Relaxed structures: R-3m TlSbTe2(0001) on F-43m GaAs(111)A

6 cells of TlSbTe2(0001) on 8 of GaAs(111)A, with [1-100] along [10-1]; the film is strained by +3.7% and +3.7% in the plane and −5.9% along its normal. The learned potential PET-MAD placed the film on the substrate, for up to three pairs of terminations. DFT then relaxed up to 6 Å on each side of the interface, with the rest of the substrate held and the rest of the film rigid, and the same atoms of each slab alone.

The interface (56 As, 56 Ga, 18 Sb, 36 Te and 18 Tl atoms), relaxed in r2SCAN+rVV10:
184
Lattice="7.9899 0 0 0 13.8389 0 0 0 60.48" pbc="T T F"
Ga 0 0.002 7.936
Ga 3.995 6.921 7.936
As 4 2.304 8.802
As 0.005 9.223 8.802
As 0.001 2.205 9.226
As 2.091 5.816 9.223
As 5.91 5.815 9.217
As 3.996 9.124 9.226
As 1.915 12.734 9.217
As 6.086 12.735 9.223
Ga 3.998 0.146 9.884
Ga 2.131 3.382 9.879
Ga 5.864 3.388 9.884
Ga 0.003 7.066 9.884
Ga 1.869 10.307 9.884
Ga 6.126 10.302 9.879
Ga 0.01 0 10.445
Ga 4.005 6.919 10.445
As 1.994 3.462 12.407
As 5.997 3.462 12.412
As 0.002 6.913 12.411
As 2.002 10.381 12.412
As 5.989 10.381 12.407
As 3.997 13.833 12.411
As 0.001 0.001 12.746
As 3.996 6.92 12.746
Ga 1.998 1.153 13.3
Ga 5.992 1.153 13.3
Ga 0 4.613 13.3
Ga 3.995 4.613 13.3
Ga 1.998 8.073 13.3
Ga 5.992 8.073 13.3
Ga 0 11.532 13.3
Ga 3.995 11.532 13.3
As 1.998 1.153 15.747
As 5.992 1.153 15.747
As 0 4.613 15.747
As 3.995 4.613 15.747
As 1.998 8.073 15.747
As 5.992 8.073 15.747
As 0 11.532 15.747
As 3.995 11.532 15.747
Ga 0 2.307 16.562
Ga 3.995 2.307 16.562
Ga 1.998 5.766 16.562
Ga 5.992 5.766 16.562
Ga 0 9.226 16.562
Ga 3.995 9.226 16.562
Ga 1.998 12.686 16.562
Ga 5.992 12.686 16.562
As 0 2.307 19.009
As 3.995 2.307 19.009
As 1.998 5.766 19.009
As 5.992 5.766 19.009
As 0 9.226 19.009
As 3.995 9.226 19.009
As 1.998 12.686 19.009
As 5.992 12.686 19.009
Ga 0 0 19.824
Ga 3.995 0 19.824
Ga 1.998 3.46 19.824
Ga 5.992 3.46 19.824
Ga 0 6.919 19.824
Ga 3.995 6.919 19.824
Ga 1.998 10.379 19.824
Ga 5.992 10.379 19.824
As 0 0 22.27
As 3.995 0 22.27
As 1.998 3.46 22.27
As 5.992 3.46 22.27
As 0 6.919 22.27
As 3.995 6.919 22.27
As 1.998 10.379 22.27
As 5.992 10.379 22.27
Ga 1.998 1.153 23.086
Ga 5.992 1.153 23.086
Ga 0 4.613 23.086
Ga 3.995 4.613 23.086
Ga 1.998 8.073 23.086
Ga 5.992 8.073 23.086
Ga 0 11.532 23.086
Ga 3.995 11.532 23.086
As 2 1.134 25.532
As 5.997 1.16 25.539
As 3.97 4.611 25.529
As 7.983 4.627 25.538
As 1.99 8.091 25.516
As 5.986 8.057 25.521
As 7.972 11.536 25.53
As 4.006 11.551 25.544
Ga 0.018 2.315 26.34
Ga 3.999 9.232 26.325
Ga 7.972 9.226 26.334
Ga 3.988 2.302 26.351
Ga 1.986 5.798 26.359
Ga 5.964 5.753 26.368
Ga 1.982 12.663 26.375
Ga 6.002 12.705 26.414
As 0.019 2.102 28.814
As 3.967 2.294 28.836
As 5.769 5.841 28.815
As 2.169 5.953 28.814
As 4.022 9.013 28.765
As 7.958 9.228 28.816
As 1.778 12.776 28.836
As 6.208 12.862 28.875
Ga 1.887 3.604 29.105
Ga 2.119 10.409 29.159
Ga 5.853 10.5 29.203
Ga 6.086 3.501 29.263
Ga 7.94 6.788 29.261
Ga 3.973 13.68 29.316
Tl 4.026 6.988 31.003
Tl 0.069 12.335 31.376
Tl 0.809 1.456 31.614
Te 6.104 3.15 32.136
Te 7.323 6.836 32.148
Te 5.777 10.189 32.071
Te 2.122 9.753 32.182
Te 3.733 13.772 32.154
Te 2.361 4.204 32.324
Sb 3.952 2.346 33.927
Sb 7.938 4.647 33.902
Sb 7.83 9.086 33.852
Sb 3.801 11.422 33.862
Sb 3.858 6.877 34.521
Sb 7.796 13.806 34.638
Te 1.176 2.146 35.828
Te 5.11 4.684 35.838
Te 1.322 6.888 35.827
Te 1.132 11.608 35.819
Te 5.097 9.045 35.881
Te 5.288 13.785 35.937
Tl 6.526 2.257 37.95
Tl 2.53 4.563 37.95
Tl 6.526 6.87 37.95
Tl 2.53 9.176 37.95
Tl 6.526 11.483 37.95
Tl 2.53 13.789 37.95
Te 3.865 2.257 39.969
Te 7.86 4.563 39.969
Te 3.865 6.87 39.969
Te 7.86 9.176 39.969
Te 3.865 11.483 39.969
Te 7.86 13.789 39.969
Sb 1.201 2.256 41.597
Sb 5.195 4.563 41.597
Sb 1.201 6.869 41.597
Sb 5.195 9.176 41.597
Sb 1.201 11.482 41.597
Sb 5.195 13.789 41.597
Te 6.527 2.259 43.218
Te 2.532 4.565 43.218
Te 6.527 6.872 43.218
Te 2.532 9.178 43.218
Te 6.527 11.485 43.218
Te 2.532 13.791 43.218
Tl 3.862 2.257 45.245
Tl 7.857 4.563 45.245
Tl 3.862 6.87 45.245
Tl 7.857 9.176 45.245
Tl 3.862 11.483 45.245
Tl 7.857 13.789 45.245
Te 1.202 2.257 47.265
Te 5.197 4.563 47.265
Te 1.202 6.87 47.265
Te 5.197 9.176 47.265
Te 1.202 11.483 47.265
Te 5.197 13.789 47.265
Sb 6.637 2.25 48.749
Sb 6.637 6.863 48.749
Sb 6.637 11.476 48.749
Sb 2.557 4.566 49.125
Sb 2.557 9.178 49.125
Sb 2.557 13.791 49.125
Te 7.883 4.56 50.579
Te 7.883 9.173 50.579
Te 7.883 13.786 50.579
Te 3.786 2.256 50.658
Te 3.786 6.869 50.658
Te 3.786 11.482 50.658
Tl 1.152 2.255 52.499
Tl 1.152 6.868 52.499
Tl 1.152 11.481 52.499

The strained slab of R-3m TlSbTe2(0001) alone (18 Sb, 36 Te and 18 Tl atoms), relaxed in r2SCAN+rVV10:
72
Lattice="7.9899 0 0 0 13.8389 0 0 0 35.84" pbc="T T F"
Tl 1.193 2.262 7.016
Tl 1.191 6.874 7.017
Tl 1.193 11.486 7.018
Te 6.6 2.26 8.883
Te 2.472 4.57 8.903
Te 6.599 6.874 8.884
Te 2.471 9.181 8.904
Te 6.599 11.486 8.885
Te 2.471 13.796 8.903
Sb 7.853 4.573 10.425
Sb 7.851 9.186 10.425
Sb 7.851 13.799 10.424
Sb 3.751 2.255 10.724
Sb 3.751 6.868 10.724
Sb 3.751 11.482 10.724
Te 1.225 2.26 12.24
Te 5.124 4.567 12.215
Te 1.224 6.871 12.241
Te 5.124 9.181 12.215
Te 1.225 11.485 12.241
Te 5.124 13.794 12.215
Tl 6.5 2.256 14.332
Tl 2.505 4.562 14.332
Tl 6.5 6.869 14.332
Tl 2.505 9.175 14.332
Tl 6.5 11.482 14.332
Tl 2.505 13.788 14.332
Te 3.839 2.256 16.352
Te 7.834 4.562 16.352
Te 3.839 6.869 16.352
Te 7.834 9.175 16.352
Te 3.839 11.482 16.352
Te 7.834 13.788 16.352
Sb 1.175 2.256 17.979
Sb 5.169 4.562 17.979
Sb 1.175 6.868 17.979
Sb 5.169 9.175 17.979
Sb 1.175 11.481 17.979
Sb 5.169 13.788 17.979
Te 6.501 2.258 19.6
Te 2.506 4.564 19.6
Te 6.501 6.871 19.6
Te 2.506 9.177 19.6
Te 6.501 11.484 19.6
Te 2.506 13.79 19.6
Tl 3.836 2.256 21.627
Tl 7.831 4.562 21.627
Tl 3.836 6.869 21.627
Tl 7.831 9.175 21.627
Tl 3.836 11.482 21.627
Tl 7.831 13.788 21.627
Te 1.176 2.256 23.647
Te 5.171 4.562 23.647
Te 1.176 6.869 23.647
Te 5.171 9.175 23.647
Te 1.176 11.482 23.647
Te 5.171 13.788 23.647
Sb 6.611 2.249 25.131
Sb 6.611 6.862 25.131
Sb 6.611 11.475 25.131
Sb 2.531 4.565 25.507
Sb 2.531 9.178 25.507
Sb 2.531 13.791 25.507
Te 3.76 2.256 27.04
Te 7.857 4.559 26.961
Te 3.76 6.868 27.04
Te 7.857 9.172 26.961
Te 3.76 11.481 27.04
Te 7.857 13.785 26.961
Tl 1.126 2.254 28.881
Tl 1.126 6.867 28.881
Tl 1.126 11.48 28.881

The interface (56 As, 56 Ga, 18 Sb, 36 Te and 18 Tl atoms), relaxed in r2SCAN+rVV10:
184
Lattice="7.9899 0 0 0 13.8389 0 0 0 60.48" pbc="T T F"
As 4.051 2.331 7.74
As 7.944 2.33 7.742
As 5.997 5.704 7.737
As 3.949 9.249 7.742
As 0.056 9.25 7.74
As 2.002 12.624 7.737
Ga 0.418 0.232 8.838
Ga 3.59 0.231 8.835
Ga 2.004 2.982 8.835
Ga 5.997 3.459 8.817
Ga 4.413 7.151 8.838
Ga 7.585 7.151 8.835
Ga 5.999 9.901 8.835
Ga 2.002 10.379 8.817
As 2 3.481 11.245
As 0.018 6.909 11.248
As 3.98 6.908 11.248
As 5.995 10.4 11.245
As 4.013 13.829 11.248
As 7.974 13.827 11.248
As 5.994 3.458 11.27
As 1.999 10.378 11.27
Ga 1.998 1.155 12.072
Ga 5.993 1.17 12.069
Ga 4.011 4.605 12.069
Ga 7.975 4.605 12.069
Ga 1.998 8.089 12.069
Ga 5.993 8.075 12.072
Ga 0.016 11.524 12.069
Ga 3.98 11.525 12.069
As 1.998 1.153 14.526
As 5.992 1.153 14.526
As 0 4.613 14.526
As 3.995 4.613 14.526
As 1.998 8.073 14.526
As 5.992 8.073 14.526
As 0 11.532 14.526
As 3.995 11.532 14.526
Ga 0 2.307 15.342
Ga 3.995 2.307 15.342
Ga 1.998 5.766 15.342
Ga 5.992 5.766 15.342
Ga 0 9.226 15.342
Ga 3.995 9.226 15.342
Ga 1.998 12.686 15.342
Ga 5.992 12.686 15.342
As 0 2.307 17.788
As 3.995 2.307 17.788
As 1.998 5.766 17.788
As 5.992 5.766 17.788
As 0 9.226 17.788
As 3.995 9.226 17.788
As 1.998 12.686 17.788
As 5.992 12.686 17.788
Ga 0 0 18.604
Ga 3.995 0 18.604
Ga 1.998 3.46 18.604
Ga 5.992 3.46 18.604
Ga 0 6.919 18.604
Ga 3.995 6.919 18.604
Ga 1.998 10.379 18.604
Ga 5.992 10.379 18.604
As 0 0 21.05
As 3.995 0 21.05
As 1.998 3.46 21.05
As 5.992 3.46 21.05
As 0 6.919 21.05
As 3.995 6.919 21.05
As 1.998 10.379 21.05
As 5.992 10.379 21.05
Ga 1.998 1.153 21.866
Ga 5.992 1.153 21.866
Ga 0 4.613 21.866
Ga 3.995 4.613 21.866
Ga 1.998 8.073 21.866
Ga 5.992 8.073 21.866
Ga 0 11.532 21.866
Ga 3.995 11.532 21.866
As 1.998 1.153 24.312
As 5.992 1.153 24.312
As 0 4.613 24.312
As 3.995 4.613 24.312
As 1.998 8.073 24.312
As 5.992 8.073 24.312
As 0 11.532 24.312
As 3.995 11.532 24.312
Ga 0.005 2.314 25.121
Ga 3.986 2.317 25.146
Ga 3.997 9.22 25.081
Ga 7.983 9.219 25.143
Ga 1.987 12.688 25.071
Ga 6.002 12.698 25.136
Ga 2.002 5.761 25.198
Ga 5.995 5.765 25.187
As 3.945 9.202 27.518
As 1.954 12.727 27.49
As 0.033 2.325 27.59
As 1.892 5.882 27.646
As 7.981 9.068 27.6
As 6.044 12.75 27.647
As 3.905 2.318 27.656
As 6.079 5.886 27.673
Ga 5.966 3.53 27.941
Ga 6.01 10.363 27.907
Ga 1.906 10.429 28.223
Ga 3.975 13.8 28.348
Ga 0.056 0.052 28.548
Ga 1.945 3.621 28.498
Ga 3.962 6.865 28.474
Ga 0.021 6.897 29.172
Tl 2.297 9.492 30.649
As 4.359 7.708 30.751
Tl 3.003 13.595 30.794
As 0.348 0.588 30.935
Tl 1.639 3.556 31.217
Te 7.106 5.14 32.008
Te 7.198 12.414 32.085
Te 3.391 6 32.438
Te 7.972 8.94 32.456
Te 4.288 1.796 32.652
Te 3.574 11.392 32.669
Sb 1.703 2.166 33.833
Sb 0.886 6.622 33.89
Sb 1.023 11.14 34.099
Sb 5.408 4.21 34.257
Sb 4.95 8.71 34.493
Sb 5.072 13.526 34.565
Te 6.617 1.949 35.817
Te 2.393 4.111 35.755
Te 6.328 6.523 35.918
Te 2.45 8.714 35.869
Te 6.313 10.77 35.897
Te 2.572 13.431 36.002
Tl 3.777 1.849 37.97
Tl 7.772 4.155 37.97
Tl 3.777 6.462 37.97
Tl 7.772 8.768 37.97
Tl 3.777 11.075 37.97
Tl 7.772 13.381 37.97
Te 1.116 1.849 39.99
Te 5.111 4.155 39.99
Te 1.116 6.462 39.99
Te 5.111 8.768 39.99
Te 1.116 11.075 39.99
Te 5.111 13.381 39.99
Sb 6.442 1.849 41.617
Sb 2.447 4.155 41.617
Sb 6.442 6.461 41.617
Sb 2.447 8.768 41.617
Sb 6.442 11.074 41.617
Sb 2.447 13.381 41.617
Te 3.778 1.851 43.238
Te 7.773 4.157 43.238
Te 3.778 6.464 43.238
Te 7.773 8.77 43.238
Te 3.778 11.077 43.238
Te 7.773 13.383 43.238
Tl 1.114 1.849 45.265
Tl 5.108 4.155 45.265
Tl 1.114 6.462 45.265
Tl 5.108 8.768 45.265
Tl 1.114 11.075 45.265
Tl 5.108 13.381 45.265
Te 6.443 1.849 47.285
Te 2.448 4.155 47.285
Te 6.443 6.462 47.285
Te 2.448 8.768 47.285
Te 6.443 11.075 47.285
Te 2.448 13.381 47.285
Sb 7.883 4.149 48.769
Sb 7.883 8.762 48.769
Sb 7.883 13.375 48.769
Sb 3.803 1.851 49.145
Sb 3.803 6.464 49.145
Sb 3.803 11.077 49.145
Te 1.139 1.845 50.599
Te 1.139 6.458 50.599
Te 1.139 11.071 50.599
Te 5.032 4.155 50.678
Te 5.032 8.768 50.678
Te 5.032 13.381 50.678
Tl 2.399 4.154 52.519
Tl 2.399 8.767 52.519
Tl 2.399 13.38 52.519
